Relaxed structures from a DFT study of EtI adsorbed on Si0.5Ge0.5(100)-(2×1), with one H on each dimer atom

They can include metastable forms and reference structures, such as a clean host or a free molecule. Learned potentials proposed many of the starting structures, and made any amorphous part.

A slab (C2Ge28H29ISi28), relaxed in r2SCAN+rVV10 with the first 32 atoms held:
88
Lattice="11.0667 0 0 0 11.0667 0 0 0 32" pbc="T T F"
H 3.598 0.842 5.015
H 9.121 0.841 5.006
H 4.704 1.916 5.021
H 10.257 1.954 5.036
H 0.807 3.582 5.037
H 6.372 3.599 5.017
H 1.93 4.685 5.029
H 7.483 4.721 5.046
H 9.133 6.326 5.044
H 3.584 6.371 5
H 4.724 7.489 5.036
H 10.237 7.505 5.044
H 0.831 9.102 5.049
H 6.342 9.119 5.042
H 1.928 10.234 5.017
H 7.467 10.225 5.018
Ge 2.767 0 5.959
Ge 8.3 0 5.959
Si 0 2.767 5.959
Ge 5.533 2.767 5.959
Ge 2.767 5.533 5.959
Si 8.3 5.533 5.959
Si 0 8.3 5.959
Si 5.533 8.3 5.959
Si 1.383 1.383 7.343
Ge 6.917 1.383 7.343
Si 4.15 4.15 7.343
Ge 9.683 4.15 7.343
Si 1.383 6.917 7.343
Si 6.917 6.917 7.343
Ge 4.15 9.683 7.343
Ge 9.683 9.683 7.343
Si 2.725 2.808 8.676
Si 0.051 5.513 8.704
Ge 5.533 5.533 8.72
Ge 2.754 8.275 8.741
Si 8.259 8.303 8.689
Si 5.549 11.048 8.714
Ge 11.065 0.045 8.759
Ge 8.332 2.741 8.786
Ge 4.12 1.387 9.986
Ge 9.668 6.902 9.988
Si 1.37 4.131 10.138
Si 6.931 4.162 10.059
Si 1.396 9.699 10.052
Si 9.717 1.401 10.226
Ge 4.159 6.914 10.221
Ge 6.906 9.667 10.168
Si 2.769 11.055 11.347
Ge 5.532 2.781 11.371
Si 8.28 5.543 11.353
Ge 11.059 8.323 11.367
Si 0.039 2.766 11.578
Ge 2.729 5.491 11.628
Si 5.534 8.302 11.633
Ge 8.343 11.062 11.629
Si 1.462 1.286 12.813
Ge 9.633 4.24 12.848
Si 6.985 6.838 12.836
Si 4.08 9.772 12.826
Ge 6.834 1.438 12.927
Ge 1.294 6.992 12.943
Si 9.781 9.614 12.905
Ge 4.222 4.074 12.968
Si 5.004 0.444 14.096
Ge 3.267 2.154 14.14
Si 6.071 5.079 14.115
Si 10.511 6.066 14.122
Ge 8.788 7.793 14.107
Ge 2.268 8.89 14.129
Si 0.509 10.598 14.065
Ge 7.781 3.323 14.158
H 5.352 0.027 15.487
H 5.758 5.504 15.513
H 10.806 5.679 15.529
H 8.367 8.157 15.54
H 0.164 11.018 15.457
H 2.85 2.45 15.584
H 8.193 2.984 15.602
H 2.671 8.575 15.576
H 0.369 3.448 16.274
I 2.851 5.428 16.858
C 0.578 3.414 17.345
H 1.312 2.63 17.527
H 0.333 5.549 17.689
H 10.717 3.14 17.858
C 1.048 4.75 17.862
H 1.323 4.726 18.913

A slab (C2Ge28H29ISi28), relaxed in r2SCAN+rVV10 with the first 32 atoms held:
88
Lattice="11.0667 0 0 0 11.0667 0 0 0 32" pbc="T T F"
H 3.598 0.842 5.015
H 9.121 0.841 5.006
H 4.704 1.916 5.021
H 10.257 1.954 5.036
H 0.807 3.582 5.037
H 6.372 3.599 5.017
H 1.93 4.685 5.029
H 7.483 4.721 5.046
H 9.133 6.326 5.044
H 3.584 6.371 5
H 4.724 7.489 5.036
H 10.237 7.505 5.044
H 0.831 9.102 5.049
H 6.342 9.119 5.042
H 1.928 10.234 5.017
H 7.467 10.225 5.018
Ge 2.767 0 5.959
Ge 8.3 0 5.959
Si 0 2.767 5.959
Ge 5.533 2.767 5.959
Ge 2.767 5.533 5.959
Si 8.3 5.533 5.959
Si 0 8.3 5.959
Si 5.533 8.3 5.959
Si 1.383 1.383 7.343
Ge 6.917 1.383 7.343
Si 4.15 4.15 7.343
Ge 9.683 4.15 7.343
Si 1.383 6.917 7.343
Si 6.917 6.917 7.343
Ge 4.15 9.683 7.343
Ge 9.683 9.683 7.343
Si 2.724 2.809 8.674
Si 0.051 5.513 8.703
Ge 5.532 5.533 8.721
Ge 2.754 8.276 8.742
Si 8.259 8.302 8.688
Si 5.549 11.047 8.714
Ge 11.065 0.044 8.761
Ge 8.332 2.74 8.787
Ge 4.119 1.386 9.982
Ge 9.668 6.901 9.987
Si 1.37 4.132 10.136
Si 6.931 4.161 10.061
Si 1.394 9.698 10.057
Si 9.716 1.397 10.228
Ge 4.16 6.915 10.224
Ge 6.905 9.665 10.167
Si 2.769 11.058 11.348
Ge 5.53 2.777 11.369
Si 8.281 5.543 11.352
Ge 11.058 8.318 11.371
Si 0.04 2.766 11.574
Ge 2.729 5.492 11.629
Si 5.535 8.303 11.638
Ge 8.339 11.056 11.631
Si 1.46 1.289 12.812
Ge 9.636 4.238 12.843
Si 6.989 6.836 12.84
Si 4.08 9.776 12.828
Ge 6.829 1.433 12.928
Si 9.778 9.607 12.909
Ge 4.22 4.071 12.963
Ge 1.292 6.988 12.95
Si 4.996 0.45 14.104
Ge 7.787 3.316 14.149
Si 6.076 5.065 14.103
Si 10.517 6.048 14.137
Ge 8.795 7.782 14.119
Ge 2.261 8.898 14.122
Si 0.503 10.602 14.061
Ge 3.256 2.164 14.15
H 5.346 0.027 15.493
H 5.768 5.472 15.504
H 10.825 5.635 15.538
H 8.364 8.149 15.549
H 0.163 11.018 15.454
H 2.825 2.482 15.588
H 8.193 2.982 15.595
H 2.66 8.601 15.572
H 5.084 7.657 16.439
I 2.622 5.607 16.885
C 4.866 7.613 17.507
H 5.151 5.464 17.681
H 4.109 8.364 17.731
C 4.424 6.234 17.924
H 5.78 7.874 18.048
H 4.159 6.17 18.976

A slab (C2Ge28H29ISi28), relaxed in r2SCAN+rVV10 with the first 32 atoms held:
88
Lattice="11.0667 0 0 0 11.0667 0 0 0 32" pbc="T T F"
H 3.598 0.842 5.015
H 9.121 0.841 5.006
H 4.704 1.916 5.021
H 10.257 1.954 5.036
H 0.807 3.582 5.037
H 6.372 3.599 5.017
H 1.93 4.685 5.029
H 7.483 4.721 5.046
H 9.133 6.326 5.044
H 3.584 6.371 5
H 4.724 7.489 5.036
H 10.237 7.505 5.044
H 0.831 9.102 5.049
H 6.342 9.119 5.042
H 1.928 10.234 5.017
H 7.467 10.225 5.018
Ge 2.767 0 5.959
Ge 8.3 0 5.959
Si 0 2.767 5.959
Ge 5.533 2.767 5.959
Ge 2.767 5.533 5.959
Si 8.3 5.533 5.959
Si 0 8.3 5.959
Si 5.533 8.3 5.959
Si 1.383 1.383 7.343
Ge 6.917 1.383 7.343
Si 4.15 4.15 7.343
Ge 9.683 4.15 7.343
Si 1.383 6.917 7.343
Si 6.917 6.917 7.343
Ge 4.15 9.683 7.343
Ge 9.683 9.683 7.343
Si 2.725 2.806 8.674
Si 0.05 5.513 8.702
Ge 5.535 5.532 8.721
Ge 2.753 8.278 8.742
Si 8.258 8.305 8.688
Si 5.551 11.047 8.714
Ge 11.064 0.045 8.761
Ge 8.333 2.738 8.788
Ge 4.121 1.385 9.985
Ge 9.666 6.902 9.983
Si 1.365 4.125 10.132
Si 6.933 4.159 10.06
Si 1.393 9.7 10.058
Si 9.713 1.394 10.233
Ge 4.164 6.919 10.219
Ge 6.91 9.672 10.17
Si 8.281 5.543 11.349
Ge 5.54 2.768 11.371
Ge 11.046 8.327 11.367
Si 2.771 11.056 11.351
Si 0.035 2.761 11.579
Ge 2.727 5.488 11.607
Si 5.542 8.309 11.634
Ge 8.341 11.059 11.65
Si 1.46 1.284 12.817
Ge 9.63 4.237 12.843
Si 6.992 6.841 12.832
Si 4.087 9.776 12.83
Ge 4.222 4.075 12.94
Ge 1.286 6.981 12.919
Si 9.776 9.603 12.93
Ge 6.833 1.439 12.955
Si 4.99 0.454 14.115
Ge 3.256 2.178 14.143
Si 6.056 5.089 14.098
Si 10.526 6.043 14.127
Ge 8.796 7.768 14.125
Ge 2.277 8.865 14.11
Si 0.525 10.578 14.061
Ge 7.769 3.347 14.157
H 5.313 0.028 15.509
H 5.715 5.503 15.491
H 10.867 5.639 15.524
H 0.223 10.983 15.463
H 2.824 2.519 15.58
H 8.171 3.053 15.606
H 8.364 8.107 15.557
H 2.673 8.53 15.558
H 10.663 2.15 16.287
I 8.251 0.095 16.913
C 10.48 2.167 17.363
H 9.725 2.925 17.568
H 10.795 0.036 17.668
C 10.063 0.811 17.875
H 0.342 2.465 17.858
H 9.819 0.812 18.934

A slab (C2Ge28H29ISi28), relaxed in r2SCAN+rVV10 with the first 32 atoms held:
88
Lattice="11.0667 0 0 0 11.0667 0 0 0 32" pbc="T T F"
H 3.598 0.842 5.015
H 9.121 0.841 5.006
H 4.704 1.916 5.021
H 10.257 1.954 5.036
H 0.807 3.582 5.037
H 6.372 3.599 5.017
H 1.93 4.685 5.029
H 7.483 4.721 5.046
H 9.133 6.326 5.044
H 3.584 6.371 5
H 4.724 7.489 5.036
H 10.237 7.505 5.044
H 0.831 9.102 5.049
H 6.342 9.119 5.042
H 1.928 10.234 5.017
H 7.467 10.225 5.018
Ge 2.767 0 5.959
Ge 8.3 0 5.959
Si 0 2.767 5.959
Ge 5.533 2.767 5.959
Ge 2.767 5.533 5.959
Si 8.3 5.533 5.959
Si 0 8.3 5.959
Si 5.533 8.3 5.959
Si 1.383 1.383 7.343
Ge 6.917 1.383 7.343
Si 4.15 4.15 7.343
Ge 9.683 4.15 7.343
Si 1.383 6.917 7.343
Si 6.917 6.917 7.343
Ge 4.15 9.683 7.343
Ge 9.683 9.683 7.343
Si 2.725 2.806 8.674
Si 0.049 5.513 8.702
Ge 5.534 5.532 8.722
Ge 2.752 8.279 8.742
Si 8.259 8.304 8.688
Si 5.552 11.047 8.713
Ge 11.062 0.046 8.761
Ge 8.332 2.74 8.788
Ge 4.121 1.384 9.982
Ge 9.665 6.902 9.986
Si 1.365 4.125 10.132
Si 6.932 4.16 10.062
Si 1.392 9.7 10.057
Si 9.711 1.396 10.233
Ge 4.163 6.92 10.22
Ge 6.912 9.671 10.17
Si 2.771 11.057 11.347
Ge 5.538 2.768 11.369
Si 8.28 5.544 11.354
Ge 11.046 8.329 11.369
Si 0.034 2.762 11.579
Ge 2.726 5.49 11.607
Si 5.541 8.31 11.633
Ge 8.342 11.059 11.651
Si 1.46 1.284 12.813
Ge 9.631 4.238 12.85
Si 6.99 6.843 12.836
Si 4.086 9.777 12.826
Ge 4.22 4.076 12.939
Ge 1.286 6.982 12.921
Si 9.783 9.611 12.934
Ge 6.825 1.433 12.951
Si 4.982 0.454 14.117
Ge 3.252 2.18 14.139
Si 6.054 5.088 14.099
Si 10.525 6.048 14.133
Ge 8.796 7.777 14.125
Ge 2.28 8.866 14.108
Si 0.535 10.582 14.067
Ge 7.763 3.339 14.15
H 5.304 0.031 15.509
H 5.715 5.498 15.495
H 10.864 5.646 15.531
H 0.242 10.987 15.468
H 2.817 2.523 15.575
H 8.157 3.04 15.604
H 8.358 8.12 15.558
H 2.681 8.528 15.554
H 10.449 2.396 16.282
I 8.413 11.029 16.917
C 10.526 2.158 17.344
H 0.221 1.389 17.468
H 8.419 2.471 17.787
C 9.199 1.725 17.914
H 10.861 3.059 17.867
H 9.26 1.433 18.959
